Relaxed surfaces of Ir6Si6Sr2RbNa (P4mm)

Miller indices refer to the conventional cell with roughly a = 4.1 Å, c = 18.6 Å. A slab's termination, or an adsorbate's site, needn't be the most stable one. Unless it was free, the lattice is the bulk crystal's, which may come from another functional.

A (001) slab (6 Ir, 1 Na, 1 Rb, 6 Si and 2 Sr atoms), relaxed in r2SCAN+rVV10 with the first 7 atoms held:
16
Lattice="4.1134 0 0 0 4.1134 0 0 0 31.6597" pbc="T T F"
Sr 0 0 12.825
Si 2.057 2.057 14.205
Ir 2.057 0 15.421
Ir 0 2.057 15.421
Si 0 0 16.642
Sr 2.057 2.057 18.017
Si 0 0 19.406
Na 2.057 2.057 7.89
Si 0 0 9.011
Ir 2.057 0 10.221
Ir 0 2.057 10.221
Si 2.057 2.057 11.433
Ir 2.057 0 20.6
Ir 0 2.057 20.6
Si 2.057 2.057 21.798
Rb 0 0 23.737

A (113) slab (24 Ir, 4 Na, 4 Rb, 24 Si and 8 Sr atoms), relaxed in r2SCAN+rVV10 with the first 27 atoms held:
64
Lattice="5.8172 0 0 2.9086 20.5178 0 0 0 26.2492" pbc="T T F"
Ir 1.454 1.598 11.388
Ir 4.363 1.598 11.388
Rb 5.817 5.035 11.396
Si 5.817 11.964 11.438
Sr 2.909 19.163 11.607
Ir 4.363 16.196 11.819
Ir 7.271 16.196 11.819
Sr 2.909 13.227 12.032
Ir 1.454 10.254 12.241
Ir 4.363 10.254 12.241
Si 5.817 20.421 12.198
Na 2.909 7.578 12.591
Si 5.817 14.477 12.619
Si 5.817 8.522 13.034
Si 5.817 2.067 13.215
Si 2.909 16.682 13.655
Ir 1.454 0.361 14.02
Ir 4.363 0.361 14.02
Rb 2.909 3.798 14.028
Si 2.909 10.727 14.07
Sr 5.817 17.926 14.239
Ir 4.363 14.959 14.452
Ir 7.271 14.959 14.452
Sr 5.817 11.991 14.664
Si 2.909 19.184 14.83
Ir 1.454 9.017 14.873
Ir 4.363 9.017 14.873
Rb 2.909 5.953 7.491
Si 5.817 4.198 7.9
Sr 5.817 20.504 8.404
Si 2.909 19.217 8.507
Ir 1.523 2.785 8.839
Ir 4.295 2.785 8.839
Si 2.909 13.308 8.874
Sr 5.817 14.637 9.022
Ir 4.365 17.617 9.329
Ir 7.269 17.617 9.329
Si 5.817 1.128 9.524
Na 5.817 9.06 9.699
Ir 4.356 11.706 9.691
Ir 7.278 11.706 9.691
Si 2.909 15.836 9.942
Si 2.909 9.97 10.341
Si 2.909 3.363 10.618
Si 5.817 17.985 11.085
Si 2.909 13.17 15.178
Na 5.817 6.303 15.31
Si 2.909 7.294 15.703
Si 2.909 0.631 15.895
Si 5.817 15.31 16.333
Ir 4.372 19.427 16.573
Ir 7.262 19.427 16.573
Si 5.817 9.49 16.749
Ir 4.357 13.526 16.94
Ir 7.278 13.526 16.94
Sr 2.909 16.526 17.227
Rb 5.817 2.079 17.423
Ir 1.444 7.774 17.432
Ir 4.373 7.774 17.432
Si 5.817 17.839 17.416
Sr 2.909 10.573 17.755
Si 5.817 11.926 17.757
Si 5.817 6.272 18.378
Na 2.909 6.57 19.624

A (100) slab (18 Ir, 3 Na, 3 Rb, 18 Si and 6 Sr atoms), relaxed in r2SCAN+rVV10 with the first 16 atoms held:
48
Lattice="4.1134 0 0 0 18.5699 0 0 0 26.1834" pbc="T T F"
Ir 2.057 0.008 12.063
Si 0 1.229 12.063
Si 0 3.993 12.063
Ir 2.057 5.183 12.063
Rb 0 8.296 12.063
Si 0 12.15 12.063
Ir 2.057 13.379 12.063
Sr 0 15.982 12.063
Ir 0 0.008 14.12
Sr 2.057 2.603 14.12
Ir 0 5.183 14.12
Si 2.057 6.384 14.12
Na 2.057 11.107 14.12
Ir 0 13.379 14.12
Si 2.057 14.586 14.12
Si 2.057 17.362 14.12
Rb 0 7.208 6.924
Si 0 12.931 7.527
Sr 0 16.125 7.57
Si 0 1.084 7.78
Si 0 3.783 7.774
Ir 2.057 0.045 8.116
Ir 2.057 4.82 8.067
Ir 2.057 13.541 8.063
Na 2.057 11.236 9.76
Sr 2.057 2.514 9.929
Si 2.057 6.236 9.918
Ir 0 5.087 9.984
Ir 0 13.5 10.024
Si 2.057 17.3 10.043
Ir 0 18.498 10.049
Si 2.057 14.683 10.071
Ir 2.057 0.087 16.132
Si 0 1.287 16.141
Si 0 3.891 16.111
Ir 2.057 5.057 16.164
Ir 2.057 13.449 16.183
Sr 0 16.068 16.236
Si 0 12.29 16.264
Rb 0 8.078 16.641
Ir 0 5.04 18.11
Ir 0 13.738 18.09
Ir 0 18.526 18.059
Si 2.057 14.797 18.368
Si 2.057 17.487 18.384
Sr 2.057 2.417 18.617
Si 2.057 5.59 18.694
Na 2.057 11.951 19.1

A (101) slab (18 Ir, 3 Na, 3 Rb, 18 Si and 6 Sr atoms), relaxed in r2SCAN+rVV10 with the first 20 atoms held:
48
Lattice="4.1134 0 0 0 19.02 0 0 0 28.7092" pbc="T T F"
Si 0 10.973 11.966
Ir 2.057 12.173 12.232
Ir 0 3.726 12.467
Si 2.057 4.899 12.727
Sr 0 14.714 12.795
Ir 2.057 17.249 13.356
Si 0 18.441 13.62
Na 2.057 9.509 13.748
Si 0 2.119 14.218
Ir 0 11.728 14.24
Ir 2.057 3.281 14.475
Si 2.057 12.906 14.501
Rb 0 6.321 15.149
Si 2.057 15.617 15.101
Ir 0 16.804 15.364
Sr 2.057 0.318 15.925
Si 0 10.083 15.982
Ir 2.057 11.283 16.248
Ir 0 2.836 16.483
Si 2.057 4.009 16.743
Si 0 12.793 7.705
Ir 2.057 13.235 8.375
Sr 0 15.886 8.436
Si 0 0.248 9.438
Ir 2.057 18.18 9.53
Na 2.057 10.636 9.561
Si 0 2.972 10.058
Rb 0 6.583 10.155
Ir 0 12.756 10.276
Ir 2.057 3.924 10.58
Si 2.057 13.896 10.583
Si 2.057 16.453 11.106
Ir 0 17.623 11.377
Sr 2.057 1.19 11.814
Sr 0 13.836 16.891
Ir 2.057 16.427 17.343
Si 0 17.598 17.616
Si 0 1.128 18.137
Ir 0 11.064 18.135
Na 2.057 8.969 18.321
Ir 2.057 2.249 18.449
Si 2.057 12.058 18.631
Ir 0 15.856 19.182
Si 2.057 14.77 19.262
Rb 0 4.993 19.597
Ir 0 1.781 20.346
Sr 2.057 18.121 20.274
Si 2.057 2.162 21.048

A (201) slab (36 Ir, 6 Na, 6 Rb, 36 Si and 12 Sr atoms), relaxed in r2SCAN+rVV10 with the first 44 atoms held:
96
Lattice="4.1134 0 0 0 37.367 0 0 0 29.5746" pbc="T T F"
Ir 2.057 12.845 12.174
Ir 0 31.529 12.174
Si 2.057 32.728 12.307
Sr 0 15.432 12.46
Si 2.057 35.487 12.612
Ir 2.057 18.012 12.746
Ir 0 36.696 12.746
Si 0 19.226 12.88
Sr 2.057 1.908 13.032
Si 0 21.973 13.185
Ir 0 4.472 13.316
Ir 2.057 23.155 13.316
Si 2.057 5.666 13.448
Rb 0 26.25 13.658
Na 2.057 10.36 13.968
Si 0 30.08 14.083
Ir 0 12.619 14.218
Ir 2.057 31.302 14.218
Si 2.057 13.818 14.351
Sr 0 33.889 14.504
Si 2.057 16.577 14.656
Ir 0 17.786 14.79
Ir 2.057 36.469 14.79
Si 0 0.316 14.925
Sr 2.057 20.365 15.076
Si 0 3.063 15.229
Ir 2.057 4.245 15.36
Ir 0 22.929 15.36
Si 2.057 24.123 15.492
Rb 0 7.34 15.703
Na 2.057 28.817 16.012
Si 0 11.17 16.127
Ir 2.057 12.392 16.262
Ir 0 31.076 16.262
Si 2.057 32.275 16.395
Sr 0 14.979 16.549
Si 2.057 35.034 16.7
Ir 2.057 17.559 16.834
Ir 0 36.243 16.834
Si 0 18.773 16.969
Sr 2.057 1.455 17.12
Si 0 21.52 17.273
Ir 0 4.019 17.404
Ir 2.057 22.703 17.404
Si 0 13.051 7.556
Sr 0 16.181 7.958
Ir 2.057 13.546 8.192
Rb 0 25.764 8.445
Si 0 19.579 8.607
Ir 2.057 18.514 8.836
Si 0 22.252 8.901
Ir 2.057 23.25 9.306
Na 2.057 11.081 9.618
Si 0 31.277 9.599
Ir 0 13.274 10.121
Sr 0 34.462 10.121
Ir 2.057 31.788 10.215
Si 2.057 14.416 10.336
Si 2.057 16.979 10.595
Si 0 0.766 10.694
Rb 0 7.041 10.679
Ir 0 18.167 10.738
Sr 2.057 20.751 10.906
Ir 2.057 37.031 10.863
Si 0 3.445 11.015
Ir 0 23.298 11.241
Si 2.057 24.448 11.304
Ir 2.057 4.463 11.42
Na 2.057 29.339 11.704
Si 0 11.721 11.939
Si 2.057 5.13 17.638
Ir 0 12.38 18.16
Rb 0 25.607 18.174
Si 0 29.751 18.27
Ir 2.057 30.912 18.319
Si 2.057 13.433 18.539
Na 2.057 10.334 18.613
Ir 0 17.218 18.714
Sr 0 33.504 18.652
Ir 2.057 36.088 18.841
Si 2.057 16.119 18.878
Si 0 37.278 18.987
Si 0 2.47 19.244
Ir 0 22.456 19.359
Ir 2.057 3.596 19.468
Sr 2.057 19.751 19.459
Si 2.057 22.916 20.012
Ir 0 30.982 20.247
Rb 0 6.456 20.341
Si 2.057 32.005 20.639
Ir 0 35.726 20.736
Si 2.057 34.661 20.951
Na 2.057 29.106 21.084
Ir 0 3.327 21.391
Sr 2.057 0.669 21.618
Si 2.057 3.78 22.055

A (102) slab (18 Ir, 3 Na, 3 Rb, 18 Si and 6 Sr atoms), relaxed in r2SCAN+rVV10 with the first 26 atoms held:
48
Lattice="4.1134 0 0 0 20.3106 0 0 0 30.4885" pbc="T T F"
Ir 2.057 10.566 12.209
Ir 0 16.153 12.434
Ir 2.057 1.406 12.65
Na 2.057 7.656 13.169
Sr 0 12.946 13.263
Sr 2.057 18.525 13.485
Rb 0 4.253 13.911
Ir 0 9.733 14.089
Ir 2.057 15.32 14.315
Ir 0 0.573 14.53
Si 2.057 10.837 14.578
Si 0 16.436 14.809
Si 2.057 1.672 15.017
Si 0 7.776 15.472
Si 2.057 13.375 15.702
Si 0 18.963 15.929
Ir 2.057 8.9 15.97
Ir 0 14.487 16.195
Ir 2.057 20.051 16.41
Na 2.057 5.989 16.93
Sr 0 11.28 17.024
Sr 2.057 16.859 17.246
Rb 0 2.587 17.672
Ir 0 8.067 17.85
Ir 2.057 13.653 18.075
Ir 0 19.218 18.291
Si 0 12.181 7.872
Ir 2.057 12.441 8.628
Na 2.057 9.619 9.223
Sr 0 15.036 9.231
Ir 0 11.608 10.388
Ir 2.057 17.08 10.773
Si 2.057 12.637 10.933
Si 0 18.17 10.911
Si 0 9.581 11.652
Si 2.057 15.039 11.946
Si 0 0.453 12.062
Si 2.057 9.055 18.43
Si 0 14.771 18.563
Si 2.057 20.211 18.846
Si 2.057 11.645 19.592
Si 0 17.171 19.578
Ir 0 12.729 19.738
Ir 2.057 18.185 20.126
Sr 2.057 14.754 21.268
Rb 0 0.323 21.787
Ir 0 17.344 21.884
Si 2.057 17.579 22.649

A (203) slab (36 Ir, 6 Na, 6 Rb, 36 Si and 12 Sr atoms), relaxed in r2SCAN+rVV10 with the first 44 atoms held:
96
Lattice="4.1134 0 0 0 39.1363 0 0 0 29.6962" pbc="T T F"
Ir 2.057 11.4 12.241
Ir 0 30.968 12.241
Si 0 37.709 12.314
Rb 0 25.496 12.59
Si 2.057 32.113 12.622
Sr 2.057 19.445 12.747
Sr 0 13.869 13.062
Si 0 1.195 13.185
Na 2.057 8.595 13.476
Si 2.057 34.747 13.497
Ir 2.057 2.324 13.56
Ir 0 21.892 13.56
Si 0 29.153 13.805
Ir 2.057 16.333 13.88
Si 2.057 23.033 13.939
Ir 0 35.901 13.88
Ir 0 10.751 14.193
Ir 2.057 30.319 14.193
Si 0 17.492 14.265
Rb 0 5.279 14.542
Si 2.057 11.896 14.573
Sr 2.057 38.364 14.699
Sr 0 32.789 15.014
Si 0 20.115 15.137
Si 2.057 14.531 15.449
Na 2.057 27.514 15.428
Ir 0 1.676 15.512
Ir 2.057 21.244 15.512
Si 0 8.936 15.757
Ir 0 15.685 15.832
Ir 2.057 35.253 15.832
Si 2.057 2.816 15.891
Ir 2.057 10.103 16.145
Ir 0 29.671 16.145
Si 0 36.412 16.217
Rb 0 24.199 16.494
Si 2.057 30.816 16.525
Sr 2.057 18.148 16.65
Sr 0 12.572 16.965
Si 0 39.034 17.089
Na 2.057 7.298 17.38
Si 2.057 33.451 17.401
Ir 2.057 1.027 17.464
Ir 0 20.595 17.464
Si 0 12.621 7.773
Ir 2.057 12.963 8.501
Sr 0 15.595 8.832
Si 0 3.182 9.036
Na 2.057 10.259 9.342
Si 2.057 36.693 9.362
Si 0 31.116 9.673
Ir 2.057 3.443 9.785
Rb 0 6.397 10.121
Ir 0 37.09 10.079
Ir 2.057 17.703 10.205
Ir 0 12.26 10.327
Si 0 18.8 10.253
Ir 2.057 31.518 10.388
Sr 2.057 0.529 10.452
Sr 0 34.104 10.748
Si 2.057 13.331 10.782
Si 0 21.398 11.127
Na 2.057 28.908 11.394
Ir 0 3.003 11.637
Si 2.057 15.792 11.56
Ir 2.057 22.34 11.71
Si 0 10.341 11.769
Si 2.057 4.099 12.025
Ir 0 16.929 11.959
Ir 2.057 36.596 11.955
Si 0 27.89 17.677
Ir 2.057 15.088 17.755
Ir 0 34.556 17.758
Si 2.057 21.644 17.928
Ir 0 9.616 18
Ir 2.057 29.003 18.066
Si 0 16.225 18.156
Si 2.057 10.603 18.558
Rb 0 3.742 18.816
Si 0 18.689 18.934
Sr 2.057 37.024 18.951
Ir 0 0.51 19.314
Sr 0 31.448 19.253
Ir 2.057 19.745 19.39
Si 2.057 13.211 19.451
Ir 0 14.305 19.506
Na 2.057 26.204 19.498
Ir 2.057 34.037 19.637
Ir 0 28.471 19.93
Si 2.057 0.856 20.053
Si 0 34.431 20.355
Si 2.057 28.817 20.674
Sr 2.057 16.411 20.86
Rb 0 22.354 20.88
Ir 0 19.067 21.213
Si 2.057 19.365 21.958

A (201) slab (36 Ir, 6 Na, 6 Rb, 36 Si and 12 Sr atoms), relaxed in r2SCAN+rVV10 with the first 34 atoms held:
96
Lattice="4.1134 0 0 0 37.367 0 0 0 27.9546" pbc="T T F"
Si 2.057 24.576 11.828
Rb 0 7.793 12.038
Na 2.057 29.27 12.348
Si 0 11.623 12.463
Ir 2.057 12.845 12.598
Ir 0 31.529 12.598
Si 2.057 32.728 12.731
Sr 0 15.432 12.884
Si 2.057 35.487 13.036
Ir 2.057 18.012 13.17
Ir 0 36.696 13.17
Si 0 19.226 13.305
Sr 2.057 1.908 13.456
Si 0 21.973 13.609
Ir 0 4.472 13.74
Ir 2.057 23.155 13.74
Si 2.057 5.666 13.872
Rb 0 26.25 14.083
Na 2.057 10.36 14.392
Si 0 30.08 14.507
Ir 0 12.619 14.642
Ir 2.057 31.302 14.642
Si 2.057 13.818 14.775
Sr 0 33.889 14.929
Si 2.057 16.577 15.08
Ir 0 17.786 15.214
Ir 2.057 36.469 15.214
Si 0 0.316 15.349
Sr 2.057 20.365 15.5
Si 0 3.063 15.653
Ir 2.057 4.245 15.784
Ir 0 22.929 15.784
Si 2.057 24.123 15.916
Rb 0 7.34 16.127
Rb 0 7.289 7.289
Na 2.057 30.549 7.669
Si 0 12.899 8.041
Sr 0 16.074 8.448
Si 2.057 33.428 8.515
Ir 2.057 13.452 8.64
Ir 0 32.348 8.682
Si 2.057 36.112 8.801
Sr 2.057 2.382 9.016
Si 0 19.59 9.057
Rb 0 26.025 9.145
Ir 0 37.11 9.238
Ir 2.057 18.518 9.261
Si 0 22.379 9.39
Si 2.057 5.792 9.57
Ir 0 4.792 9.737
Ir 2.057 23.38 9.804
Na 2.057 10.973 10.074
Si 0 30.712 10.339
Ir 0 13.194 10.585
Ir 2.057 31.849 10.552
Si 2.057 14.364 10.761
Sr 0 34.451 10.779
Si 2.057 16.975 11.017
Ir 0 18.169 11.159
Ir 2.057 37.009 11.173
Si 0 0.828 11.297
Sr 2.057 20.788 11.315
Si 0 3.429 11.603
Ir 2.057 4.616 11.714
Ir 0 23.373 11.715
Si 0 11.291 16.642
Na 2.057 28.931 16.625
Ir 2.057 12.455 16.696
Ir 0 31.194 16.68
Si 2.057 32.373 16.768
Sr 0 15.049 17.043
Si 2.057 34.977 17.086
Ir 2.057 17.639 17.223
Ir 0 36.168 17.205
Si 0 18.83 17.364
Sr 2.057 1.369 17.608
Si 0 21.419 17.613
Ir 0 3.889 17.839
Ir 2.057 22.571 17.8
Si 2.057 5.021 18.04
Ir 0 12.516 18.623
Ir 2.057 30.993 18.623
Rb 0 25.51 18.715
Si 2.057 13.535 19.02
Ir 0 17.29 19.12
Si 0 30.335 19.095
Ir 2.057 36.073 19.142
Si 2.057 16.222 19.331
Na 2.057 10.568 19.37
Sr 0 33.524 19.411
Si 0 37.087 19.566
Ir 2.057 3.466 19.744
Ir 0 22.33 19.729
Si 0 2.36 19.832
Sr 2.057 19.651 19.957
Si 2.057 22.785 20.384

A (203) slab (36 Ir, 6 Na, 6 Rb, 36 Si and 12 Sr atoms), relaxed in r2SCAN+rVV10 with the first 60 atoms held:
96
Lattice="4.1134 0 0 0 39.1363 0 0 0 31.648" pbc="T T F"
Ir 2.057 11.4 12.241
Ir 0 30.968 12.241
Si 0 37.709 12.314
Rb 0 25.496 12.59
Si 2.057 32.113 12.622
Sr 2.057 19.445 12.747
Sr 0 13.869 13.062
Si 0 1.195 13.185
Na 2.057 8.595 13.476
Si 2.057 34.747 13.497
Ir 2.057 2.324 13.56
Ir 0 21.892 13.56
Si 0 29.153 13.805
Ir 2.057 16.333 13.88
Si 2.057 23.033 13.939
Ir 0 35.901 13.88
Ir 0 10.751 14.193
Ir 2.057 30.319 14.193
Si 0 17.492 14.265
Rb 0 5.279 14.542
Si 2.057 11.896 14.573
Sr 2.057 38.364 14.699
Sr 0 32.789 15.014
Si 0 20.115 15.137
Si 2.057 14.531 15.449
Na 2.057 27.514 15.428
Ir 0 1.676 15.512
Ir 2.057 21.244 15.512
Si 0 8.936 15.757
Ir 0 15.685 15.832
Ir 2.057 35.253 15.832
Si 2.057 2.816 15.891
Ir 2.057 10.103 16.145
Ir 0 29.671 16.145
Si 0 36.412 16.217
Rb 0 24.199 16.494
Si 2.057 30.816 16.525
Sr 2.057 18.148 16.65
Sr 0 12.572 16.965
Si 0 39.034 17.089
Na 2.057 7.298 17.38
Si 2.057 33.451 17.401
Ir 2.057 1.027 17.464
Ir 0 20.595 17.464
Si 0 27.856 17.709
Ir 2.057 15.036 17.784
Si 2.057 21.736 17.843
Ir 0 34.604 17.784
Ir 0 9.454 18.097
Ir 2.057 29.022 18.097
Si 0 16.195 18.169
Rb 0 3.982 18.446
Si 2.057 10.599 18.477
Sr 2.057 37.067 18.602
Sr 0 31.492 18.917
Si 0 18.818 19.04
Na 2.057 26.217 19.332
Ir 0 0.379 19.416
Si 2.057 13.234 19.352
Ir 2.057 19.947 19.416
Si 0 12.582 7.771
Ir 2.057 12.915 8.499
Sr 0 15.559 8.843
Na 2.057 10.164 9.361
Si 0 31.331 9.663
Ir 2.057 17.696 10.204
Si 0 18.794 10.247
Ir 0 12.253 10.329
Ir 2.057 31.672 10.38
Si 2.057 13.329 10.775
Sr 0 34.294 10.851
Si 0 21.397 11.128
Na 2.057 29.001 11.315
Si 2.057 15.787 11.558
Ir 2.057 22.338 11.71
Si 0 10.361 11.783
Ir 0 16.926 11.96
Ir 2.057 36.633 12.129
Ir 0 14.309 19.537
Ir 2.057 34.009 19.706
Si 2.057 1.418 19.876
Ir 0 28.541 19.951
Si 0 35.146 20.108
Si 2.057 29.522 20.511
Sr 2.057 16.624 20.8
Rb 0 22.537 20.811
Si 0 37.606 20.89
Ir 0 19.269 21.279
Ir 2.057 38.664 21.345
Si 2.057 32.132 21.407
Ir 0 33.226 21.456
Si 2.057 19.566 22.016
Rb 0 2.117 22.765
Sr 2.057 35.336 22.818
Ir 0 37.982 23.169
Si 2.057 38.289 23.91

A (113) slab (24 Ir, 4 Na, 4 Rb, 24 Si and 8 Sr atoms), relaxed in r2SCAN+rVV10 with the first 29 atoms held:
64
Lattice="5.8172 0 0 2.9086 20.5178 0 0 0 25.9898" pbc="T T F"
Ir 1.454 4.072 10.948
Ir 4.363 4.072 10.948
Rb 5.817 7.509 10.956
Si 5.817 14.438 10.998
Sr 5.817 1.119 11.167
Ir 4.363 18.67 11.379
Ir 7.271 18.67 11.379
Sr 2.909 15.701 11.591
Si 2.909 2.377 11.758
Ir 4.363 12.727 11.801
Ir 7.271 12.727 11.801
Na 2.909 10.052 12.151
Si 5.817 16.951 12.179
Si 5.817 10.996 12.594
Si 5.817 4.541 12.775
Si 2.909 19.156 13.215
Ir 1.454 2.835 13.58
Ir 4.363 2.835 13.58
Rb 2.909 6.272 13.588
Si 2.909 13.201 13.63
Sr 5.817 20.4 13.799
Ir 4.363 17.433 14.012
Ir 7.271 17.433 14.012
Sr 5.817 14.464 14.224
Si 5.817 1.14 14.39
Ir 4.363 11.491 14.433
Ir 7.271 11.491 14.433
Na 5.817 8.815 14.783
Si 2.909 15.714 14.811
Rb 2.909 6.587 5.797
Si 5.817 1.153 8.041
Sr 2.909 2.599 8.119
Ir 1.317 5.244 8.424
Ir 4.5 5.244 8.424
Si 2.909 15.818 8.429
Sr 5.817 17.114 8.594
Ir 4.373 20.09 8.887
Ir 7.261 20.09 8.887
Si 5.817 3.493 9.119
Na 5.817 11.591 9.209
Ir 4.35 14.21 9.254
Ir 7.285 14.21 9.254
Si 2.909 18.313 9.498
Si 2.909 12.479 9.906
Si 2.909 5.734 10.005
Si 5.817 20.459 10.657
Si 2.909 9.755 15.243
Si 2.909 3.219 15.431
Si 5.817 17.786 15.887
Ir 1.466 1.475 16.224
Ir 4.351 1.475 16.224
Si 5.817 11.955 16.314
Ir 4.384 16.007 16.53
Ir 7.25 16.007 16.53
Rb 5.817 5.054 16.648
Sr 2.909 18.928 16.841
Ir 4.368 10.235 16.975
Ir 7.266 10.235 16.975
Si 5.817 20.348 17.075
Sr 2.909 13.059 17.298
Si 5.817 14.381 17.341
Si 5.817 1.844 17.945
Si 5.817 8.721 17.887
Na 2.909 9.029 19.179

A (112) slab (24 Ir, 4 Na, 4 Rb, 24 Si and 8 Sr atoms), relaxed in r2SCAN+rVV10 with the first 26 atoms held:
64
Lattice="5.8172 0 0 0 19.4597 0 0 0 27.6973" pbc="T T F"
Si 0 2.071 11.758
Ir 1.454 17.294 11.954
Ir 4.363 17.294 11.954
Si 0 13.049 12.149
Si 2.909 4.353 12.473
Sr 2.909 14.381 12.566
Rb 0 6.178 13.044
Si 0 15.699 12.979
Ir 1.454 11.463 13.176
Ir 4.363 11.463 13.176
Ir 1.454 2.772 13.501
Ir 4.363 2.772 13.501
Si 2.909 18.024 13.707
Na 2.909 8.86 13.884
Sr 0 19.335 14.118
Si 0 9.855 14.196
Si 2.909 1.202 14.533
Ir 1.454 16.424 14.73
Ir 4.363 16.424 14.73
Si 2.909 12.18 14.924
Si 0 3.484 15.248
Sr 0 13.512 15.342
Rb 2.909 5.309 15.82
Si 2.909 14.829 15.754
Ir 1.454 10.594 15.951
Ir 4.363 10.594 15.951
Sr 0 1.643 8.098
Ir 1.452 4.308 8.06
Ir 4.366 4.308 8.06
Si 2.909 0.319 8.272
Si 2.909 2.788 8.978
Rb 2.909 7.121 9.173
Ir 1.443 18.331 9.31
Ir 4.374 18.331 9.31
Si 2.909 14.031 9.424
Sr 0 15.349 9.4
Si 0 5.132 9.641
Si 2.909 16.65 10.152
Ir 1.463 12.554 10.455
Ir 4.354 12.554 10.455
Ir 1.466 3.59 10.735
Ir 4.351 3.59 10.735
Na 0 9.947 10.841
Si 0 18.962 11.004
Si 2.909 10.922 11.333
Sr 2.909 0.741 11.391
Ir 1.448 1.868 16.298
Ir 4.369 1.868 16.298
Si 0 17.017 16.542
Na 0 7.967 16.719
Si 2.909 8.992 16.996
Si 0 0.359 17.335
Sr 2.909 18.338 17.262
Ir 1.437 15.357 17.422
Ir 4.38 15.357 17.422
Si 0 11.304 17.753
Si 2.909 2.55 17.933
Si 0 13.854 18.438
Ir 1.445 9.69 18.647
Ir 4.372 9.69 18.647
Sr 2.909 12.535 18.562
Rb 0 4.074 19.07
Si 0 8.3 19.757
Na 2.909 8.768 20.965
